Relaxed structures: amorphous Si67B17Al16 oxynitride with 46% N

A learned potential made each cell by melting and quenching, and DFT then relaxed it at 0 K.

A cell of the glass, with its volume free (Al7B7N28O33Si27), relaxed in r2SCAN+rVV10:
102
Lattice="10.5603 0 0 0 10.5603 0 0 0 10.5603" pbc="T T T"
O 1.924 1.55 0.03
Si 4.631 4.87 0.116
Al 10.4 7.031 0.074
Si 1.235 9.662 0.097
N 10.323 10.483 0.107
O 8.865 4.048 0.175
O 9.011 8.164 0.24
N 4.097 3.222 0.297
N 1.008 3.887 0.279
N 1.347 8.002 0.265
Si 8.823 9.88 0.521
O 5.017 0.393 0.632
O 2.367 5.869 0.672
Al 6.677 6.268 0.786
B 1.174 5.18 0.902
N 6.907 2.278 0.98
Si 5.148 1.973 1.088
B 2.201 7.229 1.087
Al 0.721 1.371 1.34
N 0.045 5.838 1.411
N 4.942 5.968 1.386
O 9.588 1.913 1.59
O 1.602 10.115 1.712
Al 9.288 4.796 2.009
N 8.022 10.329 1.977
Si 8.094 1.495 2.056
N 7.791 5.771 2.097
N 2.835 7.565 2.367
O 4.83 1.911 2.676
N 2.112 2.17 2.739
O 3.094 4.62 2.745
Si 3.891 6.11 2.69
Si 2.32 9.168 2.908
B 2.327 3.574 3.118
O 3.609 10.13 3.088
O 7.267 7.854 3.175
Si 3.509 1.196 3.303
O 9.724 3.818 3.342
B 7.725 6.528 3.269
Si 7.681 9.4 3.396
O 7.891 1.973 3.607
O 4.701 6.062 4.155
N 1.141 9.171 4.245
O 9.089 9.407 4.18
O 6.496 10.134 4.231
Si 9.265 2.586 4.275
O 1.631 3.824 4.348
N 10.426 1.315 4.462
O 8.118 6.007 4.511
O 1.238 6.361 4.495
Al 1.541 2.011 4.849
Si 10.36 10.206 4.78
N 3.208 1.319 4.935
Si 1.264 7.803 5.268
Si 1.619 5.086 5.408
B 6.576 0.012 5.535
Si 8.045 4.928 5.726
Si 5.078 5.562 5.661
O 2.83 7.837 5.719
N 8.99 3.392 5.813
O 6.389 4.581 5.809
N 5.84 1.066 6.089
Si 4.151 1.095 6.284
N 3.172 5.146 6.322
O 7.457 9.886 6.353
N 10.202 10.015 6.496
N 1.424 2.621 6.6
N 0.475 4.982 6.641
N 0.238 7.585 6.686
N 5.141 6.79 6.832
Si 10.482 3.39 6.868
Si 3.453 6.921 6.881
O 8.551 5.792 7.02
B 10.118 8.724 7.15
N 4.217 2.57 7.214
O 3.603 10.33 7.169
Si 2.806 3.41 7.298
Si 8.699 10.254 7.282
Si 10.118 6.157 7.434
Al 5.951 2.099 7.621
O 8.497 1.195 7.847
N 9.029 8.78 8.148
O 3.111 7.782 8.217
B 8.677 2.423 8.357
N 9.884 3.165 8.48
Si 3.418 9.401 8.468
Al 5.393 6.915 8.664
O 7.425 3.014 8.757
O 2.401 3.751 8.81
O 5.749 1.096 8.96
N 10.221 5.929 9.134
O 4.905 9.145 9.208
O 4.383 5.629 9.275
Si 7.972 8.294 9.419
O 2.284 9.962 9.43
N 6.884 7.074 9.648
Si 10.25 4.304 9.746
Si 5.833 10.386 9.885
N 7.435 9.834 9.984
Si 2.424 3.019 10.272
Si 7.383 3.423 10.403
O 6.337 4.624 10.449

A cell of the glass, with its volume free (Al6B7N27O31Si26), relaxed in r2SCAN+rVV10:
97
Lattice="10.4616 0 0 0 10.4616 0 0 0 10.4616" pbc="T T T"
N 9.751 1.525 0.13
O 8.22 8.425 0.129
Si 6.962 7.322 0.238
O 3.867 6.338 0.255
O 3.178 3.584 0.355
Si 5.875 0.588 0.48
N 10.069 6.052 0.607
O 5.015 9.77 1.084
Si 8.35 2.033 1.181
O 5.795 3.911 1.529
N 6.947 1.197 1.689
N 6.049 7.606 1.673
B 4.919 8.571 1.69
Si 3.448 6.413 1.796
N 1.654 6.751 1.757
Si 2.726 3.626 1.954
N 1.023 3.993 2.01
Si 0.334 5.586 2.142
O 1.131 9.616 2.076
N 3.669 8.075 2.315
O 9.075 2.745 2.531
O 3.133 2.246 2.623
Si 1.979 8.352 2.611
B 0.309 0.068 2.735
N 3.647 4.948 2.653
O 0.786 1.34 2.878
Si 0.199 2.847 3.02
Si 5.295 4.386 2.98
O 8.247 6.974 3.222
Si 6.619 7.121 3.222
O 9.53 10.241 3.206
Al 6.279 1.576 3.368
O 6.065 5.663 3.583
O 4.832 0.41 3.764
N 10.259 5.788 3.804
N 5.602 3.124 4.05
Al 3.43 1.487 4.168
B 8.985 6.392 4.217
O 1.491 8.34 4.168
N 6.033 8.193 4.378
N 7.15 0.474 4.548
O 0.696 3.42 4.482
Si 8.783 0.175 4.629
Si 5.838 9.88 4.703
Si 0.74 4.946 5.098
N 3.512 2.925 5.348
B 4.905 3.225 5.336
O 9.63 1.376 5.369
N 2.08 6.092 5.5
O 8.544 6.363 5.535
B 5.173 7.925 5.528
O 8.941 9.301 5.505
Si 1.425 7.677 5.647
N 2.694 0.564 5.681
O 4.668 6.703 5.911
N 4.923 9.285 6.052
O 5.569 3.551 6.543
Si 2.641 2.054 6.56
N 0.03 4.919 6.634
O 2.44 8.521 6.632
Si 3.378 6.032 6.673
N 0.057 7.712 6.699
Si 3.462 9.896 6.671
Si 9.559 6.275 6.848
Si 10.254 1.506 6.889
Si 9.61 9.148 6.957
N 1.119 2.493 7.206
O 0.111 10.398 7.309
N 3.195 4.563 7.551
Si 4.514 3.449 7.789
N 3.691 1.989 7.934
O 9.025 1.983 7.876
Al 1.066 4.208 7.999
O 8.385 9.12 8.007
O 3.431 6.864 8.163
O 9.025 6.334 8.386
N 3.428 9.923 8.408
Al 2.583 8.358 8.543
O 9.86 4.084 9.209
Si 3.342 0.934 9.257
Al 3.504 5.368 9.314
O 6.238 7.992 9.347
Si 7.448 9.129 9.304
Si 9.088 2.594 9.357
N 5.002 3.975 9.37
O 1.636 5.404 9.473
O 6.818 0.109 9.665
O 1.352 8.024 9.712
Si 9.021 5.511 9.811
N 1.842 1.077 10.018
B 4.334 2.99 10.311
N 7.78 2.966 10.308
B 0.63 1.21 10.388
N 4.594 1.569 10.368
N 7.458 5.731 10.42
Al 6.499 4.219 10.459
Si 1.086 6.645 10.452

A cell of the glass, with its volume free (Al6B7N27O33Si27), relaxed in r2SCAN+rVV10:
100
Lattice="10.6084 0 0 0 10.6084 0 0 0 10.6084" pbc="T T T"
O 8.791 2.859 0.266
O 9.459 5.267 0.259
N 6.602 0.454 0.515
O 4.314 1.926 0.465
O 0.195 8.739 0.578
Si 3.263 5.638 0.866
Si 4.661 3.395 0.958
N 6.302 8.508 1.046
Si 1.429 9.721 1.083
O 1.05 0.685 1.277
Si 6.013 6.863 1.325
Si 9.506 3.974 1.35
N 0.413 3.399 1.522
O 4.425 6.642 1.473
Si 6.712 9.998 1.844
O 3.379 3.966 1.887
O 2.015 6.021 1.946
O 5.858 3.367 2.052
Si 0.702 1.949 2.277
O 8.299 10.186 2.316
O 9.333 7.255 2.414
O 6.835 6.205 2.496
N 1.395 8.889 2.619
O 8.788 4.59 2.654
Si 8.344 6.092 3.116
O 10.07 1.369 3.185
Si 10.537 8.065 3.192
O 1.95 2.184 3.34
N 5.926 10.186 3.345
B 5.732 3.024 3.384
Si 2.998 3.393 3.435
Si 9.103 0.152 3.634
Si 2.076 6.206 3.566
O 3.498 10.084 3.559
Si 2.492 8.89 3.946
O 0.622 6.794 4.033
O 3.145 7.367 4.007
B 4.718 10.451 4
N 4.469 2.726 4.059
O 6.886 3.025 4.068
O 2.46 4.739 4.197
N 9.897 9.332 4.225
N 8.196 6.372 4.744
N 8.106 0.776 4.889
Al 6.683 10.242 5.043
Si 7.765 2.383 5.237
B 7.612 7.438 5.197
B 4.476 1.927 5.334
N 4.921 0.504 5.413
O 8.985 3.463 5.445
N 1.79 9.163 5.496
Si 0.121 9.41 5.709
N 7.069 8.551 5.777
O 10.352 0.156 6.572
N 3.926 2.427 6.56
O 10.189 8.129 6.611
O 6.946 2.52 6.656
Si 9.495 4.094 6.805
N 0.072 5.312 6.943
N 4.25 8.704 6.98
Si 2.546 8.752 7.032
B 3.453 3.507 7.108
Al 4.144 0.043 7.235
O 0.078 2.908 7.353
Si 7.43 8.45 7.45
Si 0.226 6.94 7.489
N 1.91 7.22 7.583
N 2.725 4.496 7.723
O 8.161 9.904 7.715
Si 1.068 4.165 7.785
O 8.045 6.979 7.814
B 4.909 8.009 8.007
N 2.38 10.151 7.982
Si 9.582 10.596 7.979
Si 6.884 3.273 8.095
O 5.94 4.597 8.135
N 8.502 4.089 8.275
Si 2.878 6.197 8.536
N 4.472 6.716 8.587
N 6.147 8.582 8.575
O 10.467 9.628 8.893
O 9.233 1.277 8.996
N 4.362 0.256 9.072
Al 8.49 5.936 9.23
N 10.254 6.872 9.161
N 6.479 2.209 9.306
Al 9.753 2.981 9.257
B 3.041 10.267 9.273
O 0.589 4.057 9.378
Si 5.446 5.549 9.365
Si 10.001 8.439 9.852
Si 5.36 1.116 10.081
N 2.284 6.014 10.118
Si 6.837 8.21 10.068
O 8.416 8.574 10.106
Al 7.826 1.486 10.31
N 6.727 6.392 10.254
Al 0.545 5.62 10.367
N 4.544 4.672 10.501
O 2.583 9.752 10.532

A cell of the glass, with its volume free (Al7B6N27O31Si26), relaxed in r2SCAN+rVV10:
97
Lattice="10.3342 0 0 0 10.3342 0 0 0 10.3342" pbc="T T T"
Al 6.044 4.021 0.04
O 0.154 7.911 0.266
Si 7.304 6.635 0.49
O 3.25 8.431 0.647
Si 7.644 9.687 0.613
O 4.541 4.602 0.695
N 8.784 5.811 0.858
Si 0.306 9.244 1.143
Al 6.297 1.911 1.335
N 2.144 2.038 1.307
Si 8.749 4.112 1.283
N 7.203 3.479 1.43
Al 1.38 3.885 1.381
N 9.013 9.67 1.632
O 6.754 0.2 1.791
O 6.545 6.908 1.918
O 4.673 2.368 2.111
Si 4.142 4.074 2.116
N 10.079 3.683 2.232
Si 3.01 8.835 2.173
Si 3.259 1.503 2.464
O 2.649 4.404 2.499
N 1.313 9.08 2.504
O 3.715 10.294 2.457
Si 7.99 9.991 3.063
O 3.578 7.784 3.272
O 5.134 4.43 3.384
Si 6.872 7.082 3.518
O 10.145 7.102 3.517
O 8.248 1.154 3.627
B 10.075 3.399 3.667
O 8.024 6.08 3.925
Si 0.529 8.475 3.918
N 6.956 8.841 3.915
O 3.118 2.072 3.98
N 0.426 2.088 4.159
B 5.681 3.655 4.224
O 9.71 9.67 4.263
O 5.596 6.569 4.365
Si 9.556 0.983 4.618
N 9.473 4.162 4.698
Si 9.563 5.956 4.662
Si 4.243 7.36 4.695
B 5.986 9.413 4.909
Si 1.893 1.927 5.026
O 6.068 0.432 5.132
N 6.132 2.901 5.192
O 0.901 5.772 5.286
N 1.51 8.187 5.288
O 1.985 0.398 5.523
B 1.786 6.738 5.458
N 4.892 8.689 5.582
N 3.214 6.407 5.709
B 5.838 1.545 5.854
O 9.149 6.916 5.976
N 9.105 1.281 6.202
Al 9.078 3.218 6.239
O 2.223 2.903 6.297
Si 1.796 9.419 6.459
Si 6.151 3.473 6.902
N 5.543 1.881 7.208
N 5.189 4.835 7.24
Si 3.677 5.666 7.162
N 7.702 3.899 7.301
Si 4.497 8.708 7.264
O 0.483 9.729 7.336
Si 9.398 0.149 7.437
Si 8.71 7.38 7.424
O 7.042 7.098 7.452
N 10.263 3.617 7.646
Si 1.657 3.462 7.717
N 2.931 9.12 7.651
N 8.432 9.089 7.667
O 4.567 7.019 7.927
N 2.528 4.864 8.146
Si 6.007 6.068 8.116
N 5.545 9.561 8.211
Al 8.851 4.673 8.454
N 9.411 6.409 8.634
Si 7.073 9.159 8.686
Al 5.183 1.004 8.801
O 9.429 1.071 8.8
N 1.472 2.314 9.048
Si 10.114 2.501 8.972
O 2.046 7.024 8.973
B 1.928 5.705 9.232
Al 2.442 8.651 9.434
O 7.295 0.243 9.639
O 3.612 0.716 9.601
N 6.592 5.593 9.614
O 9.18 3.489 9.947
O 5.745 2.284 9.973
Si 2.207 1.248 10.151
Si 10.115 6.365 10.226
N 7.315 8.222 10.158
N 1.096 5.217 10.327
O 1.265 10.097 10.293

A cell of the glass, with its volume free (Al6B7N27O31Si26), relaxed in r2SCAN+rVV10:
97
Lattice="10.4427 0 0 0 10.4427 0 0 0 10.4427" pbc="T T T"
O 9.163 6.083 0.08
N 2.359 0.606 0.204
Si 6.815 7.783 0.432
N 8.458 8.664 0.508
Si 0.91 10.236 0.545
O 8.917 3.282 0.57
O 6.323 3.395 0.551
N 7.407 1.13 0.736
Si 4.898 4.133 0.686
Si 4.549 9.868 0.714
N 3.353 3.305 0.807
N 10.264 1.034 0.935
N 6.055 9.17 0.955
Si 7.583 2.719 1.33
Si 8.991 7.141 1.344
Si 3.079 1.693 1.366
Si 7.51 10.028 1.375
O 4.477 0.869 1.51
O 3.61 8.864 1.622
N 7.308 6.762 1.766
N 5.047 4.913 2.235
N 0.905 9.713 2.213
N 1.101 4.998 2.272
N 10.35 7.288 2.317
Si 0.442 0.942 2.534
N 1.87 2.004 2.571
B 1.075 6.339 2.563
B 0.943 8.314 2.586
Si 6.142 6.115 2.83
O 7.644 3.186 2.924
Si 1.698 3.681 2.941
O 7.845 9.996 2.948
N 2.027 7.436 3.048
B 4.428 4.015 3.129
Si 3.643 8.082 3.081
O 4.816 2.725 3.166
O 5.026 7.23 3.175
O 9.918 1.409 3.7
O 3.227 4.206 3.896
O 5.149 0.665 4.145
B 5.394 2.011 4.168
N 6.99 5.512 4.252
Si 7.371 3.789 4.451
O 3.945 8.909 4.476
O 1.09 3.505 4.577
Al 7.74 9.894 4.638
Al 10.032 2.518 5
N 6.195 2.676 5.143
O 7.613 8.217 5.077
Si 4.226 10.301 5.244
O 2.642 0.325 5.325
Si 2.495 3.926 5.413
N 8.746 3.72 5.509
Si 7.477 6.669 5.451
N 7.994 0.721 5.9
O 9.096 6.351 6.044
O 2.443 5.35 6.1
O 0.329 1.52 6.275
N 2.859 2.632 6.419
Si 1.929 1.157 6.508
Si 6.549 1.528 6.452
N 5.18 0.355 6.65
Si 9.216 4.761 6.758
O 6.623 6.306 6.766
Al 10.022 7.686 7.065
Al 9.322 0.737 7.181
O 0.306 4.528 7.181
O 5.433 8.429 7.426
Si 1.616 5.512 7.533
O 1.083 7.021 7.499
N 10.065 9.492 7.46
B 3.68 2.995 7.587
O 4.448 4.092 7.572
N 1.914 0.158 7.932
O 6.677 2.162 7.932
Si 5.714 6.958 7.957
O 4.239 6.394 8.05
Si 5.639 9.865 8.11
O 8.41 4.893 8.178
B 0.783 9.794 8.284
O 8.929 7.46 8.413
B 4.016 5.113 8.598
N 7.226 9.996 8.672
N 3.321 2.309 8.807
N 2.485 4.913 8.849
N 9.277 1.501 8.852
Si 3.088 0.663 9.112
Al 8.805 9.154 9.08
Si 8.262 6.158 9.177
Al 7.468 1.288 9.262
N 6.683 6.853 9.429
N 4.454 10.113 9.397
O 0.526 9.354 9.642
Si 2.401 3.479 9.748
O 4.738 5.023 9.846
O 0.862 3.089 9.952
Si 9.936 2.258 10.214

A cell of the glass, with its volume free (Al6B7N27O33Si27), relaxed in r2SCAN+rVV10:
100
Lattice="10.7852 0 0 0 10.7852 0 0 0 10.7852" pbc="T T T"
Si 9.17 4.364 0.199
Si 1.016 5.932 0.165
B 6.054 1.357 0.281
Si 0.31 8.714 0.299
N 7.688 5.115 0.688
O 3.965 6.395 0.733
O 9.591 9.259 0.722
Si 3.584 4.822 0.794
N 1.329 10.041 0.763
Si 9.176 0.064 0.947
Si 4.892 7.694 0.86
O 3.856 8.927 0.857
Si 3.009 10.276 0.856
O 1.936 4.876 1.024
O 0.897 7.346 1.016
Si 0.553 0.852 1.06
N 6.32 1.717 1.611
O 9.664 3.97 1.7
O 4.638 4.161 1.766
O 8.13 0.147 2.198
O 3.546 0.289 2.199
O 5.6 7.809 2.311
B 6.864 0.653 2.396
Al 8.378 5.028 2.394
O 1.051 1.298 2.537
Al 5.948 3.316 2.534
O 8.752 6.716 2.793
N 6.067 0.1 3.46
Si 4.453 0.744 3.458
N 7.278 4.156 3.578
B 5.741 7.455 3.586
N 4.692 2.416 3.674
O 5.765 6.188 4.028
Al 1.372 0.717 4.136
Si 8.791 7.487 4.177
N 8.425 9.173 4.285
N 0.576 9.811 4.426
B 4.077 3.043 4.635
N 5.913 8.491 4.6
Si 6.89 9.867 4.55
B 0.777 8.417 4.67
O 3.337 0.479 4.777
Si 6.911 5.273 4.796
O 1.962 7.758 4.824
N 10.328 7.673 5.047
N 1.008 2.288 5.148
Si 9.81 9.678 5.189
Si 10.449 3.194 5.359
N 8.253 6.298 5.377
O 10.533 4.787 5.464
B 4.973 8.445 5.573
N 3.57 3.586 5.736
O 9.147 2.488 5.91
N 4.05 7.465 5.948
Si 9.875 6.237 6.044
B 2.623 7.65 5.992
O 6.797 10.65 5.961
O 6.062 4.76 6.094
Al 2.137 2.726 6.521
N 9.579 10.543 6.501
Al 3.703 0.303 6.606
N 4.434 9.387 6.585
Si 4.708 4.332 6.805
Si 9.37 1.257 7.101
O 2.419 1.188 7.426
N 2.312 7.877 7.393
Si 6.805 0.074 7.567
O 3.715 5.357 7.612
N 10.463 6.482 7.609
Si 4.096 8.105 7.755
N 5.095 0.363 7.884
O 5.05 3.187 7.881
O 5.59 7.426 7.946
N 7.87 1.354 7.965
O 10.59 1.821 7.996
O 1.868 3.527 8.138
Si 1.103 7.236 8.372
O 7.139 9.497 8.437
Si 2.782 4.771 8.842
Al 1.275 1.886 8.882
Si 6.742 8.014 8.954
N 8.03 6.88 9.122
O 4.083 9.046 9.129
Si 9.691 6.768 9.177
Si 5.336 3.615 9.44
O 6.146 5.009 9.358
N 1.887 6.08 9.422
N 0.063 8.11 9.455
Si 4.613 10.56 9.467
Si 7.906 1.977 9.554
O 8.895 3.231 9.831
N 6.268 2.341 10.017
N 3.762 4.036 10.042
O 3.336 0.405 10.272
N 10.218 5.556 10.34
Si 6.996 6.042 10.301
O 8.41 0.725 10.464
N 6.158 7.572 10.53
O 5.762 0.036 10.619
O 1.005 1.796 10.581
